Relaxed structures from a DFT study of amorphous Ta30Al45N25; melt-quenched

They can include metastable forms, forms that only their symmetry keeps from distorting, and reference structures, such as a clean host or a free molecule. Many lattices were held, and may come from another functional. Learned potentials proposed many of the starting structures, and made any amorphous part.

A cell of the glass (63 Al, 35 N and 42 Ta atoms), relaxed in PBEsol with its volume free:
140
Lattice="12.6388 0 0 0 12.6388 0 0 0 12.6388" pbc="T T T"
N 1.991 11.222 0.111
Ta 10.163 12.175 0.12
Al 8.079 8.627 0.157
Al 11.936 6.02 0.348
Al 1.115 8.112 0.318
Al 4.745 1.826 0.488
N 10.641 10.142 0.638
Al 7.391 12.178 0.559
Al 2.07 0.343 0.873
Al 10.544 3.613 0.921
Ta 3.317 9.854 0.943
N 2.948 4.901 0.965
Al 5.502 8.009 1.105
Ta 0.073 10.892 1.108
Al 12.251 1.157 1.166
Al 8.953 1.499 1.366
N 10.394 5.4 1.351
N 7.529 5.353 1.493
Al 1.162 3.947 1.599
N 12.141 2.977 1.685
Al 7.519 3.534 1.727
Ta 11.342 8.467 1.685
Al 8.913 6.591 1.806
Ta 3.217 6.849 1.8
N 7.857 9.343 1.931
Ta 6.067 10.497 2.088
Al 9.31 10.464 2.095
Ta 4.016 4.066 2.493
Al 0.675 6.489 2.466
N 4.135 10.508 2.646
N 2.528 0.132 2.683
Al 1.32 9.094 2.766
Al 10.676 12.532 2.794
N 6.057 3.543 2.885
Ta 6.053 5.903 2.869
Al 5.247 1.734 3.058
Al 2.416 1.953 3.201
Al 10.973 5.643 3.156
Al 11.735 2.383 3.458
Al 7.079 12.553 3.526
Ta 7.163 8.383 3.632
Ta 0.72 12.403 3.615
Ta 4.241 8.767 3.807
Al 11.573 10.113 3.77
Al 8.871 1.838 3.892
Ta 4.008 12.024 3.915
Al 9.716 7.833 4.138
Al 2.039 4.297 4.345
Al 9.094 4.259 4.465
Al 2.095 7.202 4.516
N 5.585 7.287 4.469
Al 12.168 7.417 4.65
N 0.399 10.696 4.753
Al 9.048 10.895 4.802
Ta 6.351 3.634 4.933
Al 12.238 4.461 5.085
Ta 4.299 5.745 5.112
Al 6.402 10.464 5.1
Al 2.188 10.215 5.25
Al 10.7 0.472 5.366
Ta 3.871 2.389 5.425
Al 7.592 6.146 5.447
Ta 0.75 1.919 5.548
Al 5.465 0.115 6.073
N 5.981 1.912 6.091
N 4.721 4.073 6.343
Ta 10.225 5.833 6.253
Ta 7.985 1.248 6.394
Al 10.988 9.023 6.434
Al 2.717 12.58 6.372
Al 10.59 2.892 6.478
Ta 5.898 7.989 6.512
Ta 8.407 8.677 6.485
Ta 0.093 11.7 6.539
Al 3.306 8.057 6.746
Al 2.17 5.532 6.822
Al 4.496 10.459 6.776
Al 0.731 8.256 6.864
Al 8.135 3.951 7.134
N 0.824 0.965 7.275
Al 5.733 5.406 7.374
Ta 9.775 11.295 7.392
Ta 12.511 4.425 7.749
N 0.704 6.428 7.664
Al 2.317 2.136 7.846
Ta 5.386 2.613 7.993
N 1.907 4.015 7.956
N 8.246 10.032 8.138
Ta 2.168 10.262 8.147
N 8.663 0.226 8.179
Ta 6.849 11.606 8.167
Ta 11.402 6.957 8.345
N 11.605 11.902 8.312
Ta 8.47 6.467 8.43
N 6.257 6.925 8.468
Ta 12.128 9.872 8.786
Ta 4.103 12.623 8.765
N 6.014 0.798 8.996
Al 10.125 3.953 9.009
N 5.168 4.555 8.967
N 8.265 4.363 9.113
Ta 0.841 12.624 9.118
Ta 7.897 1.844 9.224
N 3.677 2.204 9.233
Ta 6.934 8.751 9.225
Ta 1.615 7.341 9.338
Ta 3.201 4.366 9.445
Ta 9.592 9.095 9.433
Al 4.546 9.829 9.359
N 10.055 2.102 9.684
Al 12.128 2.304 9.654
N 2.774 9.024 9.784
Ta 10.351 12.637 9.754
N 9.931 7.102 9.856
N 2.553 11.657 9.898
Al 5.182 6.462 10.001
Al 6.656 4.134 10.147
N 3.249 6.297 10.305
Al 12.273 4.91 10.526
N 5.336 8.365 10.555
Al 6.08 0.069 10.806
Al 2.571 1.94 10.855
Ta 11.967 7.655 10.854
Al 8.282 11.243 10.933
N 7.947 9.363 11.036
Ta 1.442 10.174 10.969
N 2.915 3.767 11.32
N 5.859 5.339 11.397
Al 11.307 10.233 11.394
Al 12.486 0.113 11.527
Al 9.622 6.116 11.462
Ta 3.481 8.103 11.537
Al 9.909 2.115 11.583
Al 3.645 11.816 11.57
Ta 5.78 10.094 11.837
Al 7.14 2.167 11.972
Ta 1.96 5.614 11.976
N 3.348 0.931 12.246
Al 4.501 4.381 12.387
Al 7.137 6.113 12.476

A cell of the glass (63 Al, 35 N and 42 Ta atoms), relaxed in PBEsol with its volume free:
140
Lattice="12.616 0 0 0 12.616 0 0 0 12.616" pbc="T T T"
N 11.876 0.903 0.102
Al 3.095 9.585 0.235
Al 1.65 11.984 0.162
Ta 2.584 2.227 0.405
Al 6.574 6.17 0.722
Ta 10.344 12.342 0.735
Al 9.838 2.868 0.809
N 1.928 8.287 0.938
Al 5.787 9.879 0.949
N 6.528 1.574 0.978
N 0.937 3.254 1.132
Al 2.847 6.621 1.227
Ta 0.214 6.906 1.191
N 10.813 10.411 1.314
Al 7.094 3.447 1.45
Al 5.64 12.558 1.589
Al 9.309 5.668 1.777
Ta 0.438 1.17 1.943
Ta 11.913 4.239 1.862
Ta 10.505 8.491 1.876
Ta 8.28 1.06 1.953
N 3.803 2.8 1.956
Ta 4.554 4.751 2.068
Al 8.088 10.969 2.093
Ta 7.703 8.204 2.227
Al 5.041 7.729 2.509
Al 3.92 10.72 2.732
Al 1.383 11.386 2.743
Al 3.094 0.835 2.822
Ta 2.04 3.865 2.869
Ta 1.611 8.669 2.906
N 12.239 8.008 2.95
Al 11.421 10.994 3.069
N 7.105 12.38 3.08
Al 10.664 0.893 3.326
Ta 7.029 5.175 3.444
Ta 9.277 3.274 3.499
Al 4.82 2.513 3.578
N 11.037 4.485 3.748
N 5.108 5.955 3.732
Ta 12.365 6.134 3.997
Ta 3.043 6.489 3.958
Al 6.251 9.807 4.005
Al 9.081 9.649 4.137
Ta 12.336 2.996 4.365
Ta 5.483 12.565 4.357
Ta 8.96 6.974 4.462
Al 0.202 0.304 4.712
Al 8.347 0.43 4.663
Al 3.59 8.979 4.812
N 8.67 4.891 4.866
Ta 11.369 8.604 4.864
Al 6.965 2.665 5.124
Ta 5.917 7.361 5.157
Al 0.666 10.451 5.246
Al 3.032 11.75 5.214
Ta 2.116 2.153 5.311
Ta 4.68 4.617 5.369
N 10.741 6.563 5.496
Al 10.401 4.619 5.646
Al 1.637 4.836 5.563
Al 1.385 7.893 5.566
Ta 10.572 11.47 5.698
Al 10.562 1.663 5.919
Al 7.83 10.886 6.112
Al 4.539 1.811 6.155
Al 7.391 5.228 6.216
N 7.865 7.228 6.267
Ta 5.217 10.184 6.545
Ta 3.501 6.754 6.947
Al 6.283 0.228 7.009
Ta 12.179 6.52 6.965
N 5.167 8.039 7.071
Al 9.525 7.822 7.153
N 1.498 1.99 7.311
Ta 12.451 3.313 7.265
N 1.445 7.182 7.333
N 11.32 8.369 7.257
Al 2.49 0.262 7.395
N 4.634 4.899 7.444
Ta 2.398 10.007 7.364
Al 8.897 3.011 7.484
Ta 6.157 3.311 7.643
N 11.059 11.555 7.649
Ta 2.917 3.618 7.729
Ta 6.906 7.96 8.019
Al 0.245 11.727 8.09
N 8.575 9.176 8.357
N 12.163 5.102 8.459
Ta 10.603 0.8 8.641
Al 9.898 10.478 8.593
N 9.272 6.631 8.68
Ta 1.635 5.728 8.827
N 0.851 10.066 8.772
Ta 7.011 10.73 8.803
Al 4.304 11.538 8.786
Al 4.479 1.535 8.913
Al 12.182 8.738 8.917
Ta 4.226 8.784 8.941
Al 7.813 1.032 8.98
Al 7.914 5.207 8.972
N 8.861 11.922 9.129
N 11.821 2.499 9.177
Al 4.854 5.579 9.171
N 3.436 6.88 9.18
Ta 1.041 1.524 9.284
N 6.502 6.435 9.293
Al 10.665 5.74 9.497
N 6.184 8.989 9.834
Al 9.28 8.178 9.92
N 10.74 9.435 9.975
Al 0.047 4.031 10.066
N 9.326 1.529 10.224
Al 10.137 3.204 10.219
Al 6.302 3.298 10.282
Ta 2.134 10.605 10.271
Ta 3.139 3.345 10.45
N 4.838 4.459 10.622
Al 6.196 12.564 10.824
Al 6.552 7.412 10.929
N 3.248 9.034 10.929
Al 2.712 7.186 10.986
Al 9.125 12.084 10.989
Al 12.033 12.533 11.034
Al 3.508 0.304 11.116
Al 12.521 6.988 11.065
Al 5.293 10.186 11.061
N 1.278 2.656 11.185
N 0.386 10.938 11.605
Ta 7.971 1.802 11.788
Al 8.202 4.559 11.802
Ta 11.33 9.917 11.906
Ta 10.924 4.977 12.057
Al 4.371 5.409 12.111
Al 12.315 2.637 12.245
Ta 1.422 4.888 12.217
Al 5.205 2.006 12.307
Al 8.976 7.173 12.316
Al 8.29 9.759 12.365
N 11.718 8.112 12.607

A cell of the glass (63 Al, 35 N and 42 Ta atoms), relaxed in PBEsol with its volume free:
140
Lattice="12.6598 0 0 0 12.6598 0 0 0 12.6598" pbc="T T T"
N 2.471 9.658 0.029
N 8.736 2.163 0.26
Ta 5.73 4.714 0.39
Al 0.578 9.269 0.391
N 2.603 12.547 0.595
N 7.606 5.55 0.66
N 3.669 4.247 0.76
Al 2.902 6.014 0.768
Ta 9.097 10.802 0.825
Al 9.376 6.299 0.88
Al 7.417 8.258 0.979
Al 0.912 0.59 1.132
Ta 3.451 2.179 1.139
N 1.345 2.397 1.132
Al 11.742 11.301 1.12
Al 10.901 8.524 1.398
N 12.025 4.715 1.544
Ta 0.291 6.655 1.539
Ta 2.945 8.613 1.705
Al 5.649 0.328 1.935
Ta 8.442 1.029 1.953
Al 5.302 9.874 2.03
Al 2.829 11.328 2.041
N 8.359 9.364 2.247
Al 0.831 3.783 2.265
N 1.919 5.338 2.44
Al 5.127 7.076 2.375
Al 6.148 2.811 2.522
Al 10.362 4.384 2.451
N 9.912 2.544 2.808
Ta 7.218 5.383 2.783
Ta 3.968 4.515 2.868
Al 0.553 9.485 2.968
Ta 7.482 11.155 3.062
Al 10.182 12.004 3.317
Al 0.056 12.261 3.523
N 2.985 12.422 3.538
Ta 7.334 8.191 3.631
Al 9.781 9.473 3.625
Ta 3.805 1.648 3.713
Al 11.454 1.904 3.709
N 2.376 8.473 3.66
N 0.295 3.116 3.862
Al 8.456 3.092 3.935
Al 2.198 6.518 3.887
Ta 11.549 7.358 3.937
N 8.523 0.159 3.986
N 10.897 5.337 4.118
Ta 4.757 11.595 4.244
N 9.195 7.822 4.544
Ta 4.263 8.807 4.511
Ta 6.671 0.943 4.628
N 3.501 3.447 4.795
Ta 9.063 5.812 4.825
Al 5.509 6.428 4.886
N 0.569 6.872 4.912
Ta 5.709 3.691 5.068
Al 11.871 4.06 5.114
N 7.049 5.295 5.133
Al 1.615 3.012 5.193
Ta 11.733 10.363 5.275
Al 2.12 12.091 5.259
Ta 1.444 8.782 5.417
N 11.053 2.349 5.545
Al 6.62 10.07 5.615
Al 8.76 11.826 5.62
N 2.144 1.288 5.666
Al 3.556 5.093 5.904
Ta 11.227 0.446 6.244
Al 9.873 8.353 6.248
Ta 4.25 1.486 6.337
Al 9.572 3.179 6.411
N 0.615 4.143 6.387
N 3.274 8.95 6.398
Ta 1.201 6.128 6.639
Ta 4.11 10.842 6.743
Al 7.361 4.954 7.022
Al 4.912 8.063 7.082
Al 6.726 2.338 7.219
N 2.169 11.812 7.295
Al 12.322 8.561 7.374
Ta 6.565 12.293 7.368
Al 0.401 11.118 7.516
Al 9.924 5.599 7.568
Al 10.151 10.589 7.606
Al 8.922 0.969 7.656
Ta 1.671 1.124 7.697
N 3.21 2.641 7.758
N 4.531 12.523 7.798
N 12.457 0.368 7.867
N 9.105 8.959 7.914
Al 12.329 4.222 8.065
Ta 4.815 4.039 8.165
Ta 2.348 8.762 8.203
Ta 7.137 9.453 8.308
Al 3.232 6.292 8.553
Al 6.28 6.524 8.785
Al 10.966 0.104 8.996
Al 10.367 7.97 8.997
Ta 4.452 1.401 9.124
Al 2.271 3.538 9.215
Al 0.42 6.699 9.158
Ta 3.08 11.501 9.213
Al 9.038 3.353 9.272
Al 8.291 11.694 9.475
N 6.997 8.098 9.823
Ta 4.713 8.669 9.823
Ta 7.174 1.383 9.872
Al 5.724 11.378 9.947
Al 0.09 9.648 10.01
N 2.716 9.691 10.095
Al 11.748 2.828 10.223
Al 6.53 4.184 10.35
Al 2.048 1.117 10.432
Al 9.806 5.853 10.418
N 10.959 8.943 10.539
N 11.069 1.116 10.552
N 10.207 3.947 10.761
Al 4.474 5.9 10.759
Al 10.172 10.614 10.779
N 5.374 1.827 10.898
Al 1.465 5.368 11.201
Al 7.372 9.598 11.181
Ta 2.289 8.026 11.275
Ta 3.932 3.278 11.393
Ta 7.264 6.764 11.391
Al 12.167 12.563 11.454
Ta 12.124 7.255 11.626
Ta 9.26 0.737 11.671
Ta 1.823 11.299 11.675
Al 9.57 8.307 11.846
Ta 4.277 0.241 11.871
Al 1.13 2.963 12.006
Al 4.378 10.218 12.138
Ta 8.542 4.042 12.177
N 10.589 11.748 12.235
Ta 11.552 4.732 12.275
Al 4.971 7.745 12.495
Al 6.906 11.974 12.491
Ta 6.545 2.097 12.551
